Relaxed structures from a DFT study of these cases, among others:
- the reaction Al(NMe2)* + 2 F* → AlF2(NMe2)(g) at the added Al atom (originally bonded to 5 F) on α-AlF3(01-12) with one added AlF3 unit
- the reaction Al* + F* + HNMe2(g) → Al(NMe2)* + HF(g) at the added Al atom (originally bonded to 5 F) on α-AlF3(01-12) with one added AlF3 unit
- gaseous AlF2(NMe2)
- the reaction Al* + F* + Ga(NMe2)3(g) → Al(NMe2)* + GaF(NMe2)2(g) at the added Al atom (originally bonded to 5 F) on α-AlF3(01-12) with one added AlF3 unit
- the reaction Al* + 3 F* + Ga(NMe2)3(g) → AlF2(NMe2)(g) + GaF(NMe2)2(g) at the added Al atom (originally bonded to 5 F) on α-AlF3(01-12) with one added AlF3 unit
- the added Al atom (originally bonded to 5 F) carrying 1 NMe2 (the surface has 1 F fewer) on α-AlF3(01-12) with one added AlF3 unit
- the etch reaction AlF3(s) + HNMe2(g) → AlF2(NMe2)(g) + HF(g) of bulk AlF3 (R-3c)
- the reaction Al* + 3 F* → AlF3(g) at the added Al atom (originally bonded to 5 F) on α-AlF3(01-12) with one added AlF3 unit

They can include metastable forms and reference structures, such as a clean host or a free molecule. Learned potentials proposed many of the starting structures, and made any amorphous part.

A slab (49 Al, 2 C, 146 F, 6 H and 1 N atoms), relaxed in r2SCAN+rVV10 with the first 56 atoms held:
204
Lattice="13.872 0 0 0.5614 13.8607 0 0 0 32.5" pbc="T T F"
F 6.68 0.451 6
F 13.616 0.451 6.001
F 3.353 3.916 6
F 10.285 3.914 6.001
F 6.958 7.379 6.001
F 13.898 7.383 6
F 3.633 10.847 6
F 10.57 10.849 6.001
F 1.965 0.369 7.363
F 8.901 0.369 7.363
F 3.991 1.794 7.396
F 10.927 1.794 7.397
F 5.574 3.834 7.363
F 12.509 3.834 7.362
F 0.663 5.26 7.395
F 7.6 5.259 7.396
F 2.246 7.3 7.363
F 9.181 7.299 7.362
F 4.272 8.725 7.396
F 11.207 8.725 7.395
F 5.854 10.765 7.363
F 12.791 10.765 7.363
F 0.944 12.19 7.396
F 7.88 12.19 7.396
Al 0.153 0.141 7.579
Al 7.089 0.141 7.579
Al 3.762 3.606 7.579
Al 10.697 3.606 7.58
Al 0.434 7.072 7.579
Al 7.37 7.071 7.579
Al 4.042 10.536 7.579
Al 10.978 10.537 7.579
Al 3.605 0.18 7.966
Al 10.541 0.18 7.967
Al 0.277 3.646 7.966
Al 7.214 3.645 7.967
Al 3.886 7.111 7.966
Al 10.822 7.111 7.965
Al 0.559 10.576 7.966
Al 7.494 10.576 7.966
F 6.93 1.913 8.076
F 13.866 1.913 8.076
F 2.002 3.298 8.083
F 8.938 3.297 8.086
F 3.603 5.378 8.076
F 10.539 5.378 8.075
F 5.611 6.763 8.085
F 12.546 6.763 8.082
F 7.211 8.843 8.075
F 14.147 8.843 8.077
F 2.283 10.227 8.084
F 9.219 10.228 8.083
F 3.883 12.308 8.076
F 10.819 12.308 8.077
F 5.891 13.693 8.084
F 12.827 13.693 8.084
F 11.046 3.35 9.423
F 0.811 6.833 9.407
F 7.742 6.805 9.427
F 4.419 10.248 9.418
F 11.351 10.276 9.43
F 8.045 13.733 9.423
F 4.1 3.347 9.457
F 1.081 13.775 9.458
F 3.293 0.619 9.602
F 10.251 0.603 9.623
F 13.878 4.027 9.614
F 6.941 4.063 9.624
F 3.563 7.525 9.614
F 10.494 7.542 9.61
F 7.183 10.994 9.619
F 14.118 10.962 9.623
F 5.48 0.59 10.844
F 4.567 12.382 10.826
F 12.408 0.613 10.939
F 7.648 2.01 10.906
F 4.266 5.463 10.893
F 11.199 5.496 10.886
F 5.723 7.517 10.87
F 12.653 7.581 10.874
F 0.947 8.938 10.94
F 7.871 8.943 10.899
F 2.407 10.969 10.888
F 9.341 11 10.893
F 11.503 12.416 10.893
F 2.128 4.053 11.043
F 9.071 4.087 10.954
Al 7.226 0.274 11.141
F 0.683 2.019 11.057
Al 10.812 3.746 11.147
Al 0.532 7.214 11.125
Al 7.47 7.2 11.144
Al 4.158 10.653 11.131
Al 11.096 10.681 11.148
Al 0.288 0.256 11.219
Al 3.901 3.72 11.214
Al 3.763 0.252 11.299
Al 4.007 7.188 11.345
Al 10.942 7.228 11.342
Al 10.693 0.287 11.366
Al 7.358 3.737 11.379
Al 0.38 3.771 11.356
Al 0.691 10.665 11.374
Al 7.628 10.673 11.357
F 12.508 3.391 11.534
F 13.956 5.541 11.478
F 3.515 1.998 11.637
F 10.407 2.049 11.627
F 5.634 3.361 11.573
F 7.086 5.502 11.626
F 2.248 6.868 11.599
F 9.188 6.891 11.612
F 3.771 8.957 11.613
F 10.681 8.988 11.617
F 5.874 10.347 11.618
F 12.805 10.338 11.63
F 7.384 12.438 11.621
F 14.309 12.402 11.59
F 2.589 13.763 11.583
F 9.498 13.803 11.621
F 6.907 0.736 12.889
F 3.799 4.167 12.949
F 10.64 4.219 12.918
F 14.085 7.55 12.905
F 7.138 7.655 12.885
F 3.849 11.123 12.875
F 10.793 11.158 12.891
F 0.025 0.52 12.97
F 4.803 13.735 12.98
F 11.07 0.01 13.089
F 7.709 3.488 13.121
F 0.467 3.838 13.107
F 4.401 6.928 13.06
F 11.324 6.968 13.062
F 1.07 10.411 13.109
F 8.007 10.397 13.085
F 2.212 0.635 14.212
F 4.351 2.034 14.278
F 2.344 7.52 14.337
F 9.069 0.629 14.441
F 11.234 2.174 14.376
F 9.279 7.606 14.372
F 4.515 9.04 14.419
F 11.453 9.101 14.411
F 5.987 11.006 14.438
F 8.146 12.532 14.42
Al 7.329 0.409 14.534
F 7.85 5.61 14.492
Al 7.539 7.341 14.537
Al 4.248 10.776 14.521
Al 11.193 10.842 14.544
F 12.941 11.039 14.48
F 2.24 3.389 14.583
Al 10.907 3.894 14.595
F 5.738 4.064 14.619
Al 0.611 7.34 14.571
F 1.288 12.502 14.559
Al 3.926 0.338 14.709
Al 0.464 0.392 14.724
F 13.926 2.121 14.729
Al 3.994 3.765 14.708
Al 10.863 0.42 14.913
Al 0.539 3.802 14.949
F 0.877 5.611 14.886
Al 4.101 7.273 14.879
Al 11.024 7.366 14.884
Al 7.761 10.783 14.923
Al 7.489 3.848 14.997
F 12.609 4.168 15.011
Al 0.837 10.79 14.972
F 5.679 0.064 15.114
F 12.626 0.068 15.146
F 9.293 3.521 15.117
F 3.752 5.496 15.086
F 10.674 5.577 15.087
F 5.908 7.009 15.112
F 12.823 7.055 15.1
F 2.645 10.458 15.142
F 9.561 10.501 15.112
F 4.135 12.457 15.107
F 7.193 2.03 15.185
F 0.522 8.975 15.157
F 7.427 8.985 15.155
F 11.064 12.481 15.165
F 1.107 0.76 16.394
F 3.519 0.841 16.354
F 3.687 3.245 16.427
F 10.573 0.914 16.482
F 3.74 7.679 16.457
F 10.727 7.761 16.475
F 7.468 11.213 16.502
F 7.337 4.244 16.605
F 0.539 11.105 16.577
N 0.922 3.487 16.827
Al 2.316 2.075 16.992
H 13.099 2.191 17.076
H 2.29 5.126 17.059
C 13.592 3.018 17.584
C 1.432 4.686 17.561
H 0.642 5.439 17.638
H 12.88 3.84 17.697
F 2.476 1.898 18.616
H 13.883 2.684 18.582
H 1.73 4.407 18.573

A slab (49 Al, 2 C, 146 F, 6 H and 1 N atoms), relaxed in r2SCAN+rVV10 with the first 56 atoms held:
204
Lattice="13.872 0 0 0.5614 13.8607 0 0 0 32.5" pbc="T T F"
F 6.68 0.451 6
F 13.616 0.451 6.001
F 3.353 3.916 6
F 10.285 3.914 6.001
F 6.958 7.379 6.001
F 13.898 7.383 6
F 3.633 10.847 6
F 10.57 10.849 6.001
F 1.965 0.369 7.363
F 8.901 0.369 7.363
F 3.991 1.794 7.396
F 10.927 1.794 7.397
F 5.574 3.834 7.363
F 12.509 3.834 7.362
F 0.663 5.26 7.395
F 7.6 5.259 7.396
F 2.246 7.3 7.363
F 9.181 7.299 7.362
F 4.272 8.725 7.396
F 11.207 8.725 7.395
F 5.854 10.765 7.363
F 12.791 10.765 7.363
F 0.944 12.19 7.396
F 7.88 12.19 7.396
Al 0.153 0.141 7.579
Al 7.089 0.141 7.579
Al 3.762 3.606 7.579
Al 10.697 3.606 7.58
Al 0.434 7.072 7.579
Al 7.37 7.071 7.579
Al 4.042 10.536 7.579
Al 10.978 10.537 7.579
Al 3.605 0.18 7.966
Al 10.541 0.18 7.967
Al 0.277 3.646 7.966
Al 7.214 3.645 7.967
Al 3.886 7.111 7.966
Al 10.822 7.111 7.965
Al 0.559 10.576 7.966
Al 7.494 10.576 7.966
F 6.93 1.913 8.076
F 13.866 1.913 8.076
F 2.002 3.298 8.083
F 8.938 3.297 8.086
F 3.603 5.378 8.076
F 10.539 5.378 8.075
F 5.611 6.763 8.085
F 12.546 6.763 8.082
F 7.211 8.843 8.075
F 14.147 8.843 8.077
F 2.283 10.227 8.084
F 9.219 10.228 8.083
F 3.883 12.308 8.076
F 10.819 12.308 8.077
F 5.891 13.693 8.084
F 12.827 13.693 8.084
F 11.032 3.351 9.423
F 0.812 6.836 9.404
F 7.742 6.804 9.427
F 4.418 10.252 9.419
F 11.351 10.272 9.427
F 8.043 13.733 9.422
F 4.09 3.346 9.455
F 1.073 13.788 9.485
F 3.295 0.615 9.606
F 10.261 0.604 9.625
F 13.898 4.019 9.613
F 6.958 4.065 9.624
F 3.561 7.533 9.611
F 10.495 7.537 9.611
F 7.177 10.993 9.618
F 14.117 10.96 9.624
F 4.569 12.385 10.838
F 5.479 0.589 10.852
F 7.657 2.007 10.907
F 4.264 5.466 10.869
F 11.198 5.489 10.893
F 5.723 7.518 10.867
F 12.652 7.579 10.877
F 0.943 8.933 10.95
F 7.867 8.94 10.898
F 2.404 10.968 10.886
F 9.337 10.996 10.884
F 11.503 12.411 10.889
F 12.414 0.612 10.981
F 9.076 4.092 10.989
Al 7.226 0.273 11.14
F 0.693 2.017 11.104
F 2.126 4.052 11.095
Al 0.531 7.209 11.123
Al 7.468 7.197 11.144
Al 4.155 10.656 11.133
Al 11.092 10.678 11.144
Al 3.91 3.723 11.208
Al 10.813 3.739 11.154
Al 0.291 0.252 11.27
Al 3.763 0.256 11.309
Al 4.007 7.189 11.338
Al 10.94 7.223 11.342
Al 10.691 0.282 11.368
Al 7.361 3.734 11.383
Al 0.373 3.765 11.352
Al 0.689 10.662 11.373
Al 7.625 10.671 11.355
F 5.641 3.345 11.546
F 12.508 3.363 11.487
F 13.951 5.534 11.452
F 3.518 2.005 11.641
F 10.4 2.044 11.634
F 7.079 5.499 11.626
F 2.248 6.862 11.591
F 9.186 6.887 11.611
F 3.767 8.958 11.611
F 10.679 8.984 11.613
F 5.87 10.347 11.62
F 12.802 10.334 11.629
F 7.382 12.436 11.62
F 14.308 12.394 11.607
F 2.597 13.761 11.604
F 9.495 13.796 11.614
F 6.9 0.733 12.888
F 3.872 4.199 12.933
F 10.711 4.198 12.939
F 14.086 7.503 12.91
F 7.141 7.65 12.885
F 3.837 11.13 12.878
F 10.776 11.148 12.883
F 0.067 0.493 13.032
F 4.402 6.927 13.05
F 4.783 13.751 13.002
F 7.695 3.485 13.128
F 0.346 3.876 13.115
F 11.319 6.962 13.061
F 1.079 10.399 13.107
F 8.004 10.394 13.081
F 11.613 13.856 13.086
F 2.208 0.619 14.345
F 4.345 2.044 14.281
F 2.337 7.488 14.326
F 9.064 0.629 14.414
F 11.252 2.156 14.402
F 2.236 3.421 14.441
F 9.279 7.588 14.377
F 4.499 9.04 14.384
F 11.451 9.087 14.408
F 5.984 10.992 14.431
F 12.929 11.028 14.436
F 8.144 12.528 14.42
Al 7.329 0.405 14.531
F 7.847 5.603 14.501
Al 7.538 7.334 14.538
Al 4.241 10.772 14.519
Al 11.182 10.826 14.532
Al 10.937 3.875 14.627
Al 0.612 7.306 14.58
F 1.273 12.469 14.613
Al 3.938 0.353 14.742
Al 3.988 3.786 14.687
F 5.74 4.061 14.658
F 0.086 2.114 14.764
Al 0.455 0.368 14.859
Al 10.839 0.398 14.904
Al 0.557 3.796 14.9
Al 4.099 7.276 14.872
Al 11.025 7.355 14.886
Al 7.755 10.775 14.919
Al 7.496 3.841 15.008
F 0.877 5.584 14.969
Al 0.815 10.757 14.954
F 12.58 0.029 15.119
F 5.687 0.066 15.125
F 9.307 3.514 15.104
F 3.749 5.509 15.08
F 10.702 5.561 15.088
F 5.904 7.009 15.106
F 12.821 7.033 15.093
F 0.522 8.948 15.129
F 9.552 10.481 15.107
F 4.162 12.454 15.124
F 7.202 2.023 15.19
F 12.635 4.115 15.152
F 7.426 8.978 15.154
F 2.64 10.462 15.165
F 11.04 12.457 15.16
F 3.58 0.881 16.401
F 3.622 3.286 16.38
F 3.747 7.731 16.436
F 10.523 0.863 16.478
F 10.73 7.755 16.475
F 7.455 11.212 16.497
F 1.107 3.472 16.574
F 7.373 4.225 16.619
F 14.305 10.999 16.562
N 0.946 0.715 16.751
H 13.099 1.978 17.033
Al 2.331 2.108 17.023
H 2.794 12.868 16.951
C 13.614 1.16 17.529
C 2.012 13.378 17.504
H 12.909 0.336 17.634
H 1.198 12.675 17.663
H 13.916 1.49 18.526
H 2.413 13.684 18.474
F 2.523 2.24 18.647

A slab (49 Al, 2 C, 146 F, 6 H and 1 N atoms), relaxed in r2SCAN+rVV10 with the first 56 atoms held:
204
Lattice="13.872 0 0 0.5614 13.8607 0 0 0 32.5" pbc="T T F"
F 6.68 0.451 6
F 13.616 0.451 6.001
F 3.353 3.916 6
F 10.285 3.914 6.001
F 6.958 7.379 6.001
F 13.898 7.383 6
F 3.633 10.847 6
F 10.57 10.849 6.001
F 1.965 0.369 7.363
F 8.901 0.369 7.363
F 3.991 1.794 7.396
F 10.927 1.794 7.397
F 5.574 3.834 7.363
F 12.509 3.834 7.362
F 0.663 5.26 7.395
F 7.6 5.259 7.396
F 2.246 7.3 7.363
F 9.181 7.299 7.362
F 4.272 8.725 7.396
F 11.207 8.725 7.395
F 5.854 10.765 7.363
F 12.791 10.765 7.363
F 0.944 12.19 7.396
F 7.88 12.19 7.396
Al 0.153 0.141 7.579
Al 7.089 0.141 7.579
Al 3.762 3.606 7.579
Al 10.697 3.606 7.58
Al 0.434 7.072 7.579
Al 7.37 7.071 7.579
Al 4.042 10.536 7.579
Al 10.978 10.537 7.579
Al 3.605 0.18 7.966
Al 10.541 0.18 7.967
Al 0.277 3.646 7.966
Al 7.214 3.645 7.967
Al 3.886 7.111 7.966
Al 10.822 7.111 7.965
Al 0.559 10.576 7.966
Al 7.494 10.576 7.966
F 6.93 1.913 8.076
F 13.866 1.913 8.076
F 2.002 3.298 8.083
F 8.938 3.297 8.086
F 3.603 5.378 8.076
F 10.539 5.378 8.075
F 5.611 6.763 8.085
F 12.546 6.763 8.082
F 7.211 8.843 8.075
F 14.147 8.843 8.077
F 2.283 10.227 8.084
F 9.219 10.228 8.083
F 3.883 12.308 8.076
F 10.819 12.308 8.077
F 5.891 13.693 8.084
F 12.827 13.693 8.084
F 11.032 3.353 9.426
F 7.74 6.802 9.427
F 0.813 6.851 9.404
F 4.421 10.252 9.415
F 11.351 10.275 9.431
F 8.043 13.731 9.421
F 4.084 3.347 9.459
F 1.082 13.789 9.465
F 3.306 0.604 9.615
F 10.257 0.603 9.625
F 13.892 4.007 9.613
F 6.955 4.065 9.624
F 3.56 7.524 9.612
F 10.494 7.539 9.611
F 14.114 10.948 9.624
F 7.183 10.992 9.619
F 5.478 0.584 10.861
F 7.658 2.007 10.904
F 4.259 5.458 10.884
F 11.195 5.493 10.893
F 5.719 7.51 10.87
F 12.649 7.596 10.882
F 7.867 8.936 10.898
F 2.402 10.965 10.882
F 9.341 10.997 10.893
F 4.571 12.383 10.855
F 11.506 12.414 10.893
F 12.413 0.618 10.95
F 9.071 4.09 10.991
F 0.947 8.937 10.974
Al 7.226 0.27 11.137
F 0.686 2.025 11.117
F 2.121 4.058 11.102
Al 0.527 7.217 11.126
Al 7.465 7.193 11.144
Al 4.156 10.651 11.125
Al 0.29 0.254 11.23
Al 3.904 3.716 11.217
Al 10.809 3.742 11.157
Al 11.095 10.679 11.15
Al 3.765 0.253 11.34
Al 4.002 7.182 11.341
Al 10.938 7.228 11.342
Al 10.695 0.285 11.369
Al 7.355 3.731 11.384
Al 0.366 3.78 11.353
F 13.93 5.547 11.415
Al 0.688 10.666 11.38
Al 7.628 10.666 11.356
F 5.637 3.34 11.545
F 12.503 3.369 11.502
F 3.509 2.006 11.647
F 10.401 2.045 11.634
F 7.077 5.496 11.628
F 2.241 6.859 11.593
F 9.184 6.887 11.611
F 3.768 8.951 11.604
F 10.674 8.987 11.618
F 5.873 10.339 11.616
F 12.803 10.336 11.637
F 7.387 12.43 11.622
F 14.301 12.4 11.574
F 2.586 13.763 11.597
F 9.5 13.795 11.614
F 6.906 0.736 12.873
F 10.689 4.206 12.941
F 14.084 7.49 12.924
F 7.131 7.64 12.889
F 3.834 11.11 12.858
F 10.798 11.157 12.896
F 0.036 0.465 12.99
F 3.873 4.165 12.954
F 4.756 13.791 13.04
F 11.081 0.007 13.088
F 7.671 3.494 13.137
F 0.344 3.964 13.109
F 4.388 6.908 13.052
F 11.317 6.961 13.06
F 1.055 10.438 13.125
F 8.018 10.373 13.08
F 2.327 7.491 14.337
F 2.2 0.636 14.357
F 9.071 0.629 14.383
F 4.316 2.031 14.425
F 11.229 2.169 14.399
F 2.201 3.437 14.446
F 9.267 7.585 14.355
F 4.514 9.016 14.358
F 11.446 9.095 14.389
F 5.995 10.969 14.408
F 8.181 12.508 14.389
Al 7.341 0.382 14.504
F 7.829 5.597 14.549
Al 7.529 7.332 14.543
Al 4.252 10.742 14.488
Al 11.186 10.833 14.549
F 12.937 11.028 14.545
F 13.909 2.139 14.637
Al 10.911 3.886 14.631
Al 0.6 7.318 14.601
F 1.273 12.511 14.639
Al 3.947 3.783 14.72
F 5.709 4.046 14.697
Al 0.43 0.408 14.754
Al 3.917 0.326 14.869
Al 10.84 0.416 14.913
Al 0.516 3.809 14.893
Al 4.09 7.272 14.872
Al 11.012 7.366 14.877
Al 7.762 10.772 14.911
Al 7.473 3.825 15.018
F 0.859 5.598 15.021
Al 0.843 10.779 15
F 5.712 0.003 15.078
F 9.284 3.521 15.116
F 12.606 4.134 15.139
F 3.731 5.511 15.094
F 10.677 5.575 15.091
F 5.895 7.007 15.11
F 12.804 7.052 15.101
F 2.652 10.43 15.127
F 9.558 10.484 15.127
F 4.145 12.404 15.067
F 12.598 0.083 15.168
F 7.196 1.997 15.173
F 0.519 8.963 15.16
F 7.433 8.975 15.17
F 11.046 12.475 15.154
F 0.979 0.869 16.441
F 3.504 3.322 16.426
F 3.752 7.746 16.434
F 10.482 0.881 16.474
F 10.699 7.786 16.459
F 7.437 11.243 16.478
F 0.995 3.393 16.555
F 7.33 4.151 16.644
F 0.598 11.068 16.621
N 3.612 0.699 16.765
H 5.353 1.96 16.918
Al 2.253 2.087 17.048
H 2.831 12.91 17.124
C 4.857 1.163 17.463
H 5.548 0.326 17.576
H 4.518 12.624 17.593
C 3.718 13.366 17.554
H 4.606 1.534 18.459
H 3.488 13.673 18.576
F 2.128 2.232 18.679

A slab (49 Al, 2 C, 146 F, 6 H and 1 N atoms), relaxed in r2SCAN+rVV10 with the first 56 atoms held:
204
Lattice="13.872 0 0 0.5614 13.8607 0 0 0 32.5" pbc="T T F"
F 6.68 0.451 6
F 13.616 0.451 6.001
F 3.353 3.916 6
F 10.285 3.914 6.001
F 6.958 7.379 6.001
F 13.898 7.383 6
F 3.633 10.847 6
F 10.57 10.849 6.001
F 1.965 0.369 7.363
F 8.901 0.369 7.363
F 3.991 1.794 7.396
F 10.927 1.794 7.397
F 5.574 3.834 7.363
F 12.509 3.834 7.362
F 0.663 5.26 7.395
F 7.6 5.259 7.396
F 2.246 7.3 7.363
F 9.181 7.299 7.362
F 4.272 8.725 7.396
F 11.207 8.725 7.395
F 5.854 10.765 7.363
F 12.791 10.765 7.363
F 0.944 12.19 7.396
F 7.88 12.19 7.396
Al 0.153 0.141 7.579
Al 7.089 0.141 7.579
Al 3.762 3.606 7.579
Al 10.697 3.606 7.58
Al 0.434 7.072 7.579
Al 7.37 7.071 7.579
Al 4.042 10.536 7.579
Al 10.978 10.537 7.579
Al 3.605 0.18 7.966
Al 10.541 0.18 7.967
Al 0.277 3.646 7.966
Al 7.214 3.645 7.967
Al 3.886 7.111 7.966
Al 10.822 7.111 7.965
Al 0.559 10.576 7.966
Al 7.494 10.576 7.966
F 6.93 1.913 8.076
F 13.866 1.913 8.076
F 2.002 3.298 8.083
F 8.938 3.297 8.086
F 3.603 5.378 8.076
F 10.539 5.378 8.075
F 5.611 6.763 8.085
F 12.546 6.763 8.082
F 7.211 8.843 8.075
F 14.147 8.843 8.077
F 2.283 10.227 8.084
F 9.219 10.228 8.083
F 3.883 12.308 8.076
F 10.819 12.308 8.077
F 5.891 13.693 8.084
F 12.827 13.693 8.084
F 11.036 3.353 9.427
F 0.813 6.847 9.405
F 7.741 6.805 9.428
F 4.417 10.25 9.419
F 11.349 10.275 9.431
F 8.043 13.734 9.424
F 4.09 3.347 9.458
F 1.081 13.786 9.461
F 3.294 0.619 9.603
F 10.252 0.603 9.625
F 13.887 4.008 9.613
F 6.955 4.062 9.626
F 3.563 7.528 9.613
F 10.498 7.538 9.612
F 14.118 10.948 9.625
F 7.182 10.992 9.619
F 5.478 0.588 10.846
F 4.564 12.383 10.83
F 12.408 0.615 10.941
F 7.655 2.008 10.911
F 4.264 5.463 10.88
F 11.198 5.493 10.895
F 5.721 7.515 10.872
F 12.652 7.592 10.887
F 7.867 8.941 10.903
F 2.403 10.965 10.892
F 9.338 10.999 10.894
F 11.502 12.414 10.893
F 9.074 4.091 10.987
F 0.947 8.934 10.971
Al 7.225 0.273 11.143
F 0.686 2.021 11.106
F 2.123 4.052 11.085
Al 0.53 7.213 11.129
Al 7.467 7.197 11.146
Al 4.155 10.653 11.134
Al 0.285 0.252 11.225
Al 3.906 3.72 11.215
Al 10.812 3.743 11.159
Al 11.093 10.68 11.15
Al 3.761 0.253 11.303
Al 4.005 7.185 11.344
Al 10.94 7.227 11.345
Al 10.691 0.286 11.37
Al 7.359 3.734 11.387
Al 0.371 3.776 11.354
F 13.937 5.542 11.424
Al 0.688 10.663 11.381
Al 7.625 10.672 11.359
F 12.507 3.37 11.511
F 3.515 2.001 11.64
F 10.403 2.046 11.634
F 5.638 3.348 11.556
F 7.08 5.499 11.628
F 2.246 6.858 11.593
F 9.186 6.889 11.611
F 3.768 8.955 11.613
F 10.674 8.988 11.617
F 5.87 10.347 11.619
F 12.801 10.336 11.634
F 7.381 12.436 11.621
F 14.302 12.397 11.575
F 2.587 13.763 11.585
F 9.497 13.799 11.62
F 6.897 0.733 12.888
F 3.852 4.184 12.944
F 10.691 4.207 12.943
F 14.092 7.484 12.926
F 7.137 7.647 12.889
F 3.845 11.125 12.877
F 10.79 11.157 12.892
F 13.886 0.473 12.977
F 4.792 13.74 12.988
F 11.072 0.007 13.09
F 7.691 3.489 13.134
F 0.373 3.944 13.113
F 4.394 6.921 13.058
F 11.317 6.963 13.064
F 1.064 10.425 13.12
F 8.001 10.396 13.088
F 2.198 0.626 14.233
F 4.327 2.036 14.291
F 2.333 7.479 14.344
F 9.061 0.622 14.412
F 11.232 2.167 14.393
F 9.273 7.59 14.373
F 4.501 9.035 14.392
F 11.447 9.096 14.398
F 5.981 10.996 14.445
F 8.136 12.527 14.426
Al 7.323 0.403 14.532
F 2.22 3.426 14.474
F 7.839 5.602 14.519
Al 7.533 7.335 14.542
Al 4.24 10.77 14.522
Al 11.186 10.835 14.545
F 12.935 11.03 14.497
Al 10.92 3.883 14.632
Al 0.608 7.311 14.604
F 1.274 12.502 14.61
Al 3.914 0.337 14.722
Al 0.445 0.395 14.736
F 13.922 2.128 14.653
Al 3.973 3.773 14.705
F 5.726 4.048 14.662
Al 10.846 0.414 14.917
Al 0.534 3.795 14.904
Al 4.096 7.27 14.882
Al 11.02 7.365 14.885
Al 7.755 10.777 14.928
Al 7.483 3.838 15.016
F 0.865 5.586 15.03
Al 0.829 10.779 14.991
F 5.671 0.067 15.117
F 9.293 3.523 15.123
F 12.619 4.123 15.142
F 3.748 5.498 15.099
F 10.691 5.572 15.096
F 5.901 7.008 15.111
F 12.812 7.045 15.099
F 2.64 10.454 15.149
F 9.555 10.494 15.115
F 4.131 12.452 15.111
F 12.609 0.081 15.163
F 7.197 2.018 15.193
F 0.524 8.959 15.152
F 7.426 8.979 15.159
F 11.054 12.474 15.161
F 1.063 0.821 16.4
F 3.511 0.833 16.374
F 3.598 3.249 16.407
F 3.751 7.721 16.448
F 10.51 0.891 16.48
F 10.724 7.78 16.47
F 7.46 11.21 16.507
F 1.025 3.361 16.569
F 7.339 4.21 16.63
F 0.527 11.068 16.6
Al 2.304 2.062 17.049
N 2.349 2.015 18.796
H 4.447 2.138 18.924
H 0.258 1.886 19.014
C 1.165 1.901 19.624
C 3.573 2.033 19.571
H 1.174 0.977 20.218
H 3.698 1.11 20.154
H 1.08 2.743 20.324
H 3.588 2.874 20.278

A molecule (1 Al, 2 C, 2 F, 6 H and 1 N atoms), relaxed in r2SCAN+rVV10:
12
pbc="F F F"
Al -1.746 0.174 -0.483
F -2.912 0.337 0.659
F -2.174 0.171 -2.066
N -0.069 0.007 -0.019
C 1.019 -0.141 -0.969
C 0.39 0.001 1.359
H 0.641 -0.133 -1.993
H 1.556 -1.085 -0.812
H 1.746 0.674 -0.869
H 1.095 0.821 1.545
H 0.904 -0.938 1.601
H -0.449 0.114 2.046

A molecule (2 Al, 4 C, 4 F, 12 H and 2 N atoms), relaxed in r2SCAN+rVV10:
24
pbc="F F F"
Al -1.243 -0.42 0.344
F -1.926 0.076 1.765
F -2.085 -1.434 -0.653
N 0.544 -1.085 0.638
C 0.809 -2.406 0.021
C 0.954 -1.101 2.063
H 0.511 -2.4 -1.027
H 0.246 -3.188 0.536
H 1.874 -2.647 0.076
H 0.76 -0.133 2.523
H 2.022 -1.317 2.151
H 0.395 -1.863 2.613
Al 1.241 0.409 -0.363
F 2.103 1.422 0.618
F 1.903 -0.102 -1.789
N -0.544 1.082 -0.642
C -0.961 1.122 -2.065
C -0.801 2.395 -0.003
H -0.402 1.89 -2.605
H -2.028 1.344 -2.144
H -0.773 0.16 -2.54
H -1.864 2.642 -0.051
H -0.236 3.183 -0.508
H -0.499 2.371 1.043

A molecule (4 C, 1 F, 1 Ga, 12 H and 2 N atoms), relaxed in r2SCAN+rVV10:
20
pbc="F F F"
Ga -0.47 0.082 0.638
F -1.508 0.27 2.046
N -1.393 0.011 -0.898
C -2.84 0.099 -0.892
C -0.834 -0.144 -2.221
H -3.293 -0.804 -1.322
H -3.186 0.957 -1.485
H -3.21 0.216 0.126
H -1.205 -1.058 -2.706
H 0.253 -0.206 -2.187
H -1.101 0.702 -2.869
N 1.271 0.014 1.065
C 1.693 0.108 2.448
C 2.369 -0.131 0.138
H 0.829 0.215 3.103
H 2.352 0.973 2.602
H 2.248 -0.789 2.754
H 2.015 -0.2 -0.89
H 2.954 -1.037 0.352
H 3.057 0.724 0.198
